Relaxed point defects in Ta5Si3N (P63/mcm)

Each is one defect in a periodic cell, named by the atoms that it adds and removes. Nearby atoms may have rearranged, and its site needn't be the most stable one. Unless it was free, the lattice is the bulk crystal's, which may come from another functional.

P in place of one Ta atom (N12PSi36Ta59), relaxed in r2SCAN:
108
Lattice="0 0 10.7518 11.1561 6.441 0 -11.1561 6.441 0" pbc="T T T"
Ta -3.701 2.157 0
Ta 3.701 2.157 0
P 0 4.294 0
Ta 7.437 4.294 0.007
N -3.738 6.452 0
N 3.738 6.452 0
Ta 0 8.567 0
N 0 12.86 0
Ta -0.875 1.506 1.342
Si 1.521 2.58 1.334
Si -2.245 3.833 1.334
Si 5.225 3.83 1.35
Ta -4.608 4.937 1.336
Ta 2.852 4.93 1.342
Ta -9.409 6.423 1.336
Si -6.737 6.444 1.337
Ta -1.977 6.446 1.342
Si 8.142 6.442 1.35
Si 0.723 6.468 1.334
Ta 2.861 7.963 1.336
Si -2.211 9.051 1.35
Si 5.231 9.053 1.337
Si 1.506 10.266 1.337
Ta 5.472 6.443 1.352
Ta -4.597 7.959 1.352
Ta -0.875 11.362 1.352
Ta 0 4.294 2.456
Ta -7.437 4.294 2.685
Ta 7.437 4.294 2.693
N -3.733 6.436 2.69
N 3.721 6.456 2.69
Ta -7.433 8.582 2.694
Ta 0.003 8.595 2.694
Ta 7.43 8.587 2.694
N 0.012 12.872 2.69
Ta 0.881 1.513 4.035
Si -1.487 2.631 3.987
Si -5.226 3.83 4.038
Si 2.183 3.837 3.987
Ta -2.849 4.922 4.035
Ta 4.586 4.922 4.03
Si -8.141 6.441 4.038
Ta -5.469 6.439 4.043
Si -0.696 6.413 3.987
Ta 1.968 6.447 4.035
Si 6.734 6.443 4.047
Ta 9.407 6.449 4.03
Ta -2.837 7.952 4.03
Ta 4.592 7.958 4.043
Si -5.228 9.051 4.047
Si 2.211 9.052 4.038
Si -1.506 10.27 4.047
Ta 0.877 11.367 4.043
N 0 0.014 5.376
Ta -3.703 2.156 5.376
Ta 3.703 2.156 5.376
Ta -7.437 4.294 5.372
Ta 0 4.294 5.376
Ta 7.437 4.294 5.38
N -3.707 6.434 5.376
N 3.707 6.434 5.376
Ta 0 8.569 5.376
Ta -0.881 1.513 6.716
Si 5.226 3.83 6.714
Ta -4.586 4.922 6.722
Ta 2.849 4.922 6.716
Ta -9.407 6.449 6.722
Si -6.734 6.443 6.705
Ta -1.968 6.447 6.716
Ta 5.469 6.439 6.709
Si 8.141 6.441 6.714
Ta -4.592 7.958 6.709
Ta 2.837 7.952 6.722
Si -2.211 9.052 6.714
Si 5.228 9.051 6.705
Si 1.506 10.27 6.705
Ta -0.877 11.367 6.709
Si 1.487 2.631 6.765
Si -2.183 3.837 6.765
Si 0.696 6.413 6.765
Ta -7.437 4.294 8.059
Ta 7.437 4.294 8.067
N 3.733 6.436 8.062
N -3.721 6.456 8.062
Ta -7.43 8.587 8.058
Ta -0.003 8.595 8.058
Ta 7.433 8.582 8.058
N -0.012 12.872 8.062
Ta 0 4.294 8.296
Ta 0.875 1.506 9.409
Si -1.521 2.58 9.418
Si -5.225 3.83 9.402
Si 2.245 3.833 9.418
Ta -2.852 4.93 9.409
Ta 4.608 4.937 9.416
Si -8.142 6.442 9.402
Ta -5.472 6.443 9.399
Ta 1.977 6.446 9.409
Si 6.737 6.444 9.414
Ta 9.409 6.423 9.416
Si -0.723 6.468 9.418
Ta -2.861 7.963 9.416
Ta 4.597 7.959 9.399
Si -5.231 9.053 9.414
Si 2.211 9.051 9.402
Si -1.506 10.266 9.414
Ta 0.875 11.362 9.399
Ta -7.437 4.294 10.745

P in place of one Si atom (N12PSi35Ta60), relaxed in r2SCAN:
108
Lattice="0 0 10.7518 11.1561 6.441 0 -11.1561 6.441 0" pbc="T T T"
Ta -7.431 4.328 -0.001
Ta -0.001 4.292 0.001
Ta 7.431 4.293 0.001
N -11.141 6.441 0.002
N -3.745 6.441 0
N 3.719 6.441 0.002
Ta -7.431 8.554 -0.001
Ta -0.001 8.59 0.001
Ta 7.431 8.589 0.001
Ta -0.869 1.515 1.344
Si 1.513 2.61 1.344
Si -2.217 3.831 1.344
Si 5.216 3.824 1.344
Ta -4.612 4.932 1.344
Ta 2.843 4.92 1.344
Ta -9.39 6.441 1.344
P -6.718 6.441 1.344
Ta -1.981 6.441 1.344
Si 0.701 6.441 1.344
Ta 5.464 6.441 1.344
Si 8.143 6.441 1.344
Ta -4.612 7.95 1.344
Ta 2.843 7.962 1.344
Si -2.217 9.051 1.344
Si 5.216 9.058 1.344
Si 1.513 10.272 1.344
Ta -0.869 11.367 1.344
Ta -7.431 4.328 2.689
Ta -0.001 4.292 2.687
Ta 7.431 4.293 2.687
N -11.141 6.441 2.686
N -3.745 6.441 2.688
N 3.719 6.441 2.686
Ta -7.431 8.554 2.689
Ta -0.001 8.59 2.687
Ta 7.431 8.589 2.687
Ta 0.872 1.514 4.036
Si -1.508 2.61 4.028
Si -5.223 3.831 4.035
Si 2.215 3.826 4.018
Ta -2.846 4.924 4.031
Ta 4.593 4.923 4.027
Si -0.706 6.441 4.027
Ta 1.97 6.441 4.026
Si 6.732 6.441 4.033
Ta 9.406 6.441 4.028
Ta -2.846 7.957 4.031
Ta 4.593 7.959 4.027
Si -5.223 9.051 4.035
Si 2.215 9.056 4.018
Si -1.508 10.272 4.028
Ta 0.872 11.368 4.036
Si -8.154 6.441 4.108
Ta -5.464 6.441 4.063
Ta -3.714 2.145 5.376
Ta 3.724 2.156 5.377
Ta 0.002 4.294 5.374
Ta 7.442 4.296 5.376
N -3.713 6.441 5.378
N 3.719 6.441 5.373
N 11.146 6.441 5.376
Ta 0.002 8.588 5.374
Ta 3.724 10.726 5.377
Ta -0.875 1.516 6.72
Si 1.51 2.613 6.72
Si -2.208 3.83 6.72
Si 5.23 3.835 6.72
Ta -4.59 4.921 6.72
Ta 2.846 4.929 6.72
Ta -9.404 6.441 6.72
Si -6.732 6.441 6.72
Ta -1.964 6.441 6.72
Si 0.708 6.441 6.72
Ta 5.47 6.441 6.72
Si 8.143 6.441 6.72
Ta -4.59 7.961 6.72
Ta 2.846 7.953 6.72
Si 5.23 9.047 6.72
Si -2.208 9.051 6.72
Si 1.51 10.269 6.72
Ta -0.875 11.366 6.72
Ta -3.714 2.145 8.064
Ta 3.724 2.156 8.063
Ta 0.002 4.294 8.065
Ta 7.442 4.296 8.064
N -3.713 6.441 8.061
N 3.719 6.441 8.067
N 11.146 6.441 8.064
Ta 0.002 8.588 8.065
Ta 3.724 10.726 8.063
Si -8.154 6.441 9.332
Ta 0.872 1.514 9.404
Si -1.508 2.61 9.412
Si -5.223 3.831 9.404
Si 2.215 3.826 9.422
Ta -2.846 4.924 9.409
Ta 4.593 4.923 9.412
Ta -5.464 6.441 9.376
Si -0.706 6.441 9.413
Ta 1.97 6.441 9.413
Si 6.732 6.441 9.406
Ta 9.406 6.441 9.412
Ta -2.846 7.957 9.409
Ta 4.593 7.959 9.412
Si -5.223 9.051 9.404
Si 2.215 9.056 9.422
Si -1.508 10.272 9.412
Ta 0.872 11.368 9.404

P in place of one N atom (N11PSi36Ta60), relaxed in r2SCAN:
108
Lattice="0 0 10.7518 11.1561 6.441 0 -11.1561 6.441 0" pbc="T T T"
P 0 0 0
Ta -3.703 2.138 0
Ta 3.703 2.138 0
Ta -7.453 4.303 0
Ta 0 4.276 0
Ta 7.453 4.303 0
N -3.719 6.441 -0.001
N 3.719 6.441 0.001
Ta 0 8.606 0
Si 5.227 3.829 1.313
Ta -4.594 4.926 1.347
Ta 2.843 4.925 1.341
Ta -1.969 6.441 1.347
Si 0.702 6.441 1.313
Ta 5.469 6.441 1.341
Ta -4.594 7.956 1.347
Ta 2.843 7.957 1.341
Si 5.227 9.053 1.313
Si 1.506 2.609 1.365
Si -2.225 3.854 1.351
Si -6.705 6.441 1.351
Si 8.143 6.441 1.365
Si -2.225 9.028 1.351
Si 1.506 10.273 1.365
Ta -0.917 1.588 1.551
Ta -9.322 6.441 1.551
Ta -0.917 11.294 1.551
Ta -3.729 2.158 2.693
Ta -7.422 4.29 2.693
Ta -0.004 4.309 2.693
N -3.719 6.441 2.691
N 3.719 6.441 2.681
Ta -7.422 8.592 2.693
Ta -0.004 8.573 2.693
Ta -3.729 10.724 2.693
N 0 0 2.793
Si -5.223 3.835 4.041
Si 2.213 3.834 4.02
Ta -2.847 4.932 4.04
Ta 4.593 4.926 4.028
Ta -5.462 6.441 4.04
Si -0.71 6.441 4.041
Ta 1.969 6.441 4.028
Si 6.729 6.441 4.02
Ta -2.847 7.95 4.04
Ta 4.593 7.956 4.028
Si -5.223 9.047 4.041
Si 2.213 9.048 4.02
Ta 0.885 1.534 4.087
Si -1.519 2.632 4.059
Si -8.117 6.441 4.059
Ta 9.385 6.441 4.087
Si -1.519 10.25 4.059
Ta 0.885 11.348 4.087
N 0 0 5.376
Ta -3.731 2.154 5.376
Ta 3.731 2.154 5.376
Ta -7.425 4.287 5.376
Ta 0 4.309 5.376
Ta 7.425 4.287 5.376
N -3.719 6.441 5.385
N 3.719 6.441 5.367
Ta 0 8.573 5.376
Ta -0.885 1.534 6.665
Si 1.519 2.632 6.693
Si -2.213 3.834 6.731
Si 5.223 3.835 6.71
Ta -4.593 4.926 6.723
Ta 2.847 4.932 6.711
Ta -9.385 6.441 6.665
Si -6.729 6.441 6.731
Ta -1.969 6.441 6.723
Si 0.71 6.441 6.71
Ta 5.462 6.441 6.711
Si 8.117 6.441 6.693
Ta -4.593 7.956 6.723
Ta 2.847 7.95 6.711
Si -2.213 9.048 6.731
Si 5.223 9.047 6.71
Si 1.519 10.25 6.693
Ta -0.885 11.348 6.665
N 0 0 7.959
Ta 3.729 2.158 8.059
Ta 0.004 4.309 8.059
Ta 7.422 4.29 8.059
N -3.719 6.441 8.071
N 3.719 6.441 8.061
Ta 0.004 8.573 8.059
Ta 7.422 8.592 8.059
Ta 3.729 10.724 8.059
Ta 0.917 1.588 9.201
Ta 9.322 6.441 9.201
Ta 0.917 11.294 9.201
Si -1.506 2.609 9.387
Si -5.227 3.829 9.439
Si 2.225 3.854 9.401
Ta -2.843 4.925 9.411
Ta 4.594 4.926 9.405
Si -8.143 6.441 9.387
Ta -5.469 6.441 9.411
Si -0.702 6.441 9.439
Ta 1.969 6.441 9.405
Si 6.705 6.441 9.401
Ta -2.843 7.957 9.411
Ta 4.594 7.956 9.405
Si 2.225 9.028 9.401
Si -5.227 9.053 9.439
Si -1.506 10.273 9.387

Cr in place of one Ta atom (CrN12Si36Ta59, net moment 2.1 μB), relaxed in r2SCAN:
108
Lattice="0 0 10.7518 11.1561 6.441 0 -11.1561 6.441 0" pbc="T T T"
Ta -3.714 2.149 0
Ta 3.714 2.149 0
Cr 0 4.294 0
Ta 7.437 4.294 0.005
N -3.733 6.449 0
N 3.733 6.449 0
Ta 0 8.583 0
N 0 12.865 0
Ta -0.871 1.52 1.344
Si 1.479 2.644 1.263
Si -2.169 3.838 1.263
Ta -4.585 4.922 1.336
Ta 2.837 4.927 1.344
Si -6.732 6.441 1.347
Ta -1.967 6.435 1.344
Si 0.689 6.4 1.263
Ta 5.468 6.442 1.348
Ta -9.408 6.45 1.336
Ta -4.594 7.955 1.348
Ta 2.836 7.951 1.336
Si 5.225 9.05 1.347
Si 1.506 10.272 1.347
Ta -0.873 11.366 1.348
Si 5.222 3.83 1.352
Si 8.144 6.445 1.352
Si -2.209 9.048 1.352
Ta 0 4.294 2.648
N 0.011 0.01 2.685
Ta 3.699 2.148 2.684
Ta -3.708 2.163 2.684
Ta -7.437 4.294 2.685
Ta 7.437 4.294 2.691
N -3.716 6.426 2.685
N 3.704 6.446 2.685
Ta 0.008 8.571 2.684
Ta 0.88 1.514 4.039
Si -1.498 2.616 4.029
Si -5.226 3.831 4.032
Si 2.203 3.836 4.029
Ta -2.848 4.922 4.039
Ta 4.591 4.927 4.025
Si -8.142 6.441 4.032
Ta -5.469 6.44 4.029
Si -0.704 6.431 4.029
Ta 1.968 6.446 4.039
Si 6.735 6.447 4.028
Ta 9.409 6.442 4.025
Ta -2.844 7.954 4.025
Ta 4.593 7.957 4.029
Si -5.232 9.05 4.028
Si 2.212 9.051 4.032
Si -1.503 10.267 4.028
Ta 0.876 11.367 4.029
N 0 -0.001 5.376
Ta -3.716 2.148 5.376
Ta 3.716 2.148 5.376
Ta -7.437 4.294 5.376
Ta 0 4.294 5.376
Ta 7.437 4.294 5.376
N -3.719 6.441 5.376
N 3.719 6.441 5.376
Ta 0 8.585 5.376
Ta -0.88 1.514 6.713
Si 1.498 2.616 6.722
Si -2.203 3.836 6.722
Si 5.226 3.831 6.72
Ta -4.591 4.927 6.727
Ta 2.848 4.922 6.713
Ta -9.409 6.442 6.727
Si -6.735 6.447 6.724
Ta -1.968 6.446 6.713
Si 0.704 6.431 6.722
Ta 5.469 6.44 6.723
Si 8.142 6.441 6.72
Ta -4.593 7.957 6.723
Ta 2.844 7.954 6.727
Si -2.212 9.051 6.72
Si 5.232 9.05 6.724
Si 1.503 10.267 6.724
Ta -0.876 11.367 6.723
N -0.011 0.01 8.067
Ta -3.699 2.148 8.068
Ta 3.708 2.163 8.068
Ta -7.437 4.294 8.06
Ta 0 4.294 8.104
Ta 7.437 4.294 8.066
N -3.704 6.446 8.067
N 3.716 6.426 8.067
Ta -0.008 8.571 8.068
Ta 0.871 1.52 9.408
Si -5.222 3.83 9.4
Ta -2.837 4.927 9.408
Ta 4.585 4.922 9.416
Si -8.144 6.445 9.4
Ta -5.468 6.442 9.404
Ta 1.967 6.435 9.408
Si 6.732 6.441 9.405
Ta 9.408 6.45 9.416
Ta -2.836 7.951 9.416
Ta 4.594 7.955 9.404
Si 2.209 9.048 9.4
Si -5.225 9.05 9.405
Si -1.506 10.272 9.405
Ta 0.873 11.366 9.404
Si -1.479 2.644 9.489
Si 2.169 3.838 9.489
Si -0.689 6.4 9.489
Ta -7.437 4.294 10.747

Cr in place of one Si atom (CrN12Si35Ta60, net moment 0.2 μB), relaxed in r2SCAN:
108
Lattice="0 0 10.7518 11.1561 6.441 0 -11.1561 6.441 0" pbc="T T T"
Ta 3.724 2.172 0.012
Ta 0 4.293 0.001
N -3.695 6.441 0
Ta 0 8.589 0.001
Ta 3.724 10.71 0.012
Ta -0.888 1.515 1.344
Si 1.506 2.614 1.344
Si -2.219 3.835 1.344
Si 5.234 3.843 1.344
Ta -4.579 4.934 1.344
Ta 2.848 4.94 1.344
Ta -9.402 6.441 1.344
Cr -6.861 6.441 1.344
Ta -1.947 6.441 1.344
Si 0.71 6.441 1.344
Ta 5.477 6.441 1.344
Si 8.139 6.441 1.344
Ta -4.579 7.948 1.344
Ta 2.848 7.941 1.344
Si -2.219 9.047 1.344
Si 5.234 9.039 1.344
Si 1.506 10.268 1.344
Ta -0.888 11.367 1.344
Ta -3.714 2.146 2.69
Ta 3.724 2.172 2.676
Ta 0 4.293 2.687
N -3.695 6.441 2.688
N 3.723 6.441 2.695
N 11.124 6.441 2.692
Ta 0 8.589 2.687
Ta -3.714 10.736 2.69
Ta 3.724 10.71 2.676
Si -8.115 6.441 3.852
Ta 0.879 1.512 4.034
Si -1.506 2.61 4.037
Si -5.229 3.83 4.04
Si 2.213 3.831 4.044
Ta -2.838 4.929 4.032
Ta 4.594 4.933 4.041
Ta -5.477 6.441 4.019
Si -0.7 6.441 4.031
Ta 1.962 6.441 4.042
Si 6.733 6.441 4.037
Ta 9.409 6.441 4.042
Ta 4.594 7.949 4.041
Ta -2.838 7.953 4.032
Si -5.229 9.052 4.04
Si 2.213 9.051 4.044
Si -1.506 10.272 4.037
Ta 0.879 11.37 4.034
Ta -7.446 4.315 5.37
Ta 0.001 4.294 5.376
Ta 7.432 4.293 5.375
N -11.143 6.441 5.379
N -3.708 6.441 5.375
N 3.714 6.441 5.381
Ta -7.446 8.567 5.37
Ta 0.001 8.588 5.376
Ta 7.432 8.589 5.375
Ta -0.876 1.515 6.72
Si 1.507 2.608 6.72
Si -2.21 3.829 6.72
Si 5.218 3.819 6.72
Ta -4.589 4.929 6.72
Ta 2.845 4.918 6.72
Ta -9.41 6.441 6.72
Si -6.732 6.441 6.72
Ta -1.97 6.441 6.72
Si 0.701 6.441 6.72
Ta 5.473 6.441 6.72
Si 8.139 6.441 6.72
Ta -4.589 7.953 6.72
Ta 2.845 7.964 6.72
Si -2.21 9.053 6.72
Si 5.218 9.063 6.72
Si 1.507 10.274 6.72
Ta -0.876 11.367 6.72
Ta -7.446 4.315 8.07
Ta 0.001 4.294 8.064
Ta 7.432 4.293 8.065
N -11.143 6.441 8.061
N -3.708 6.441 8.065
N 3.714 6.441 8.059
Ta -7.446 8.567 8.07
Ta 0.001 8.588 8.064
Ta 7.432 8.589 8.065
Ta 0.879 1.512 9.406
Si -1.506 2.61 9.402
Si -5.229 3.83 9.4
Si 2.213 3.831 9.396
Ta -2.838 4.929 9.407
Ta 4.594 4.933 9.399
Ta -5.477 6.441 9.42
Si -0.7 6.441 9.409
Ta 1.962 6.441 9.397
Si 6.733 6.441 9.402
Ta 9.409 6.441 9.398
Ta 4.594 7.949 9.399
Ta -2.838 7.953 9.407
Si -5.229 9.052 9.4
Si 2.213 9.051 9.396
Si -1.506 10.272 9.402
Ta 0.879 11.37 9.406
Si -8.115 6.441 9.588
Ta -3.714 2.146 10.749
N 3.723 6.441 10.744
N 11.124 6.441 10.748
Ta -3.714 10.736 10.749

Cr in place of one N atom (CrN11Si36Ta60), relaxed in r2SCAN:
108
Lattice="0 0 10.7518 11.1561 6.441 0 -11.1561 6.441 0" pbc="T T T"
Cr 0 0 0
Ta -3.744 2.162 0
Ta 3.744 2.162 0
Ta -7.412 4.279 0
Ta 0 4.323 0
Ta 7.412 4.279 0
N 3.719 6.441 0.009
Ta 0 8.558 0
Si 1.503 2.602 1.265
Si -2.233 3.868 1.329
Ta -4.592 4.929 1.349
Si -6.69 6.441 1.329
Ta -1.973 6.441 1.349
Si 8.151 6.441 1.265
Ta -4.592 7.953 1.349
Si -2.233 9.014 1.329
Si 1.503 10.279 1.265
Si 5.224 3.833 1.362
Ta 2.844 4.925 1.353
Si 0.708 6.441 1.362
Ta 5.469 6.441 1.353
Ta 2.844 7.957 1.353
Si 5.224 9.049 1.362
Ta -0.94 1.628 1.496
Ta -9.276 6.441 1.496
Ta -0.94 11.254 1.496
N 0 0 2.742
Ta 3.714 2.152 2.687
Ta 0.007 4.293 2.687
Ta 7.435 4.3 2.687
N -3.719 6.441 2.69
N 3.719 6.441 2.694
Ta 0.007 8.589 2.687
Ta 7.435 8.581 2.687
Ta 3.714 10.73 2.687
Ta 0.877 1.519 4.029
Si -5.223 3.836 4.026
Si 2.211 3.83 4.019
Ta -2.847 4.931 4.039
Ta 4.596 4.922 4.032
Ta -5.462 6.441 4.039
Si -0.71 6.441 4.026
Ta 1.964 6.441 4.032
Si 6.734 6.441 4.019
Ta 9.403 6.441 4.029
Ta -2.847 7.951 4.039
Ta 4.596 7.96 4.032
Si -5.223 9.046 4.026
Si 2.211 9.052 4.019
Ta 0.877 11.363 4.029
Si -1.519 2.631 4.065
Si -8.118 6.441 4.065
Si -1.519 10.251 4.065
N 0 0 5.376
Ta -3.731 2.154 5.376
Ta 3.731 2.154 5.376
Ta -7.425 4.287 5.376
Ta 0 4.308 5.376
Ta 7.425 4.287 5.376
N -3.719 6.441 5.383
N 3.719 6.441 5.369
Ta 0 8.574 5.376
Ta -0.877 1.519 6.723
Si 1.519 2.631 6.687
Si -2.211 3.83 6.733
Si 5.223 3.836 6.726
Ta -4.596 4.922 6.719
Ta 2.847 4.931 6.712
Ta -9.403 6.441 6.723
Si -6.734 6.441 6.733
Ta -1.964 6.441 6.719
Si 0.71 6.441 6.726
Ta 5.462 6.441 6.712
Si 8.118 6.441 6.687
Ta -4.596 7.96 6.719
Ta 2.847 7.951 6.712
Si 5.223 9.046 6.726
Si -2.211 9.052 6.733
Si 1.519 10.251 6.687
Ta -0.877 11.363 6.723
N 0 0 8.01
Ta -3.714 2.152 8.065
Ta -7.435 4.3 8.065
Ta -0.007 4.293 8.065
N -3.719 6.441 8.058
N 3.719 6.441 8.062
Ta -7.435 8.581 8.065
Ta -0.007 8.589 8.065
Ta -3.714 10.73 8.065
Ta 0.94 1.628 9.256
Ta 9.276 6.441 9.256
Ta 0.94 11.254 9.256
Si -5.224 3.833 9.39
Si 2.233 3.868 9.423
Ta -2.844 4.925 9.399
Ta 4.592 4.929 9.403
Ta -5.469 6.441 9.399
Si -0.708 6.441 9.39
Ta 1.973 6.441 9.403
Si 6.69 6.441 9.423
Ta -2.844 7.957 9.399
Ta 4.592 7.953 9.403
Si -5.224 9.049 9.39
Si 2.233 9.014 9.423
Si -1.503 2.602 9.487
Si -8.151 6.441 9.487
Si -1.503 10.279 9.487
N -3.719 6.441 10.743
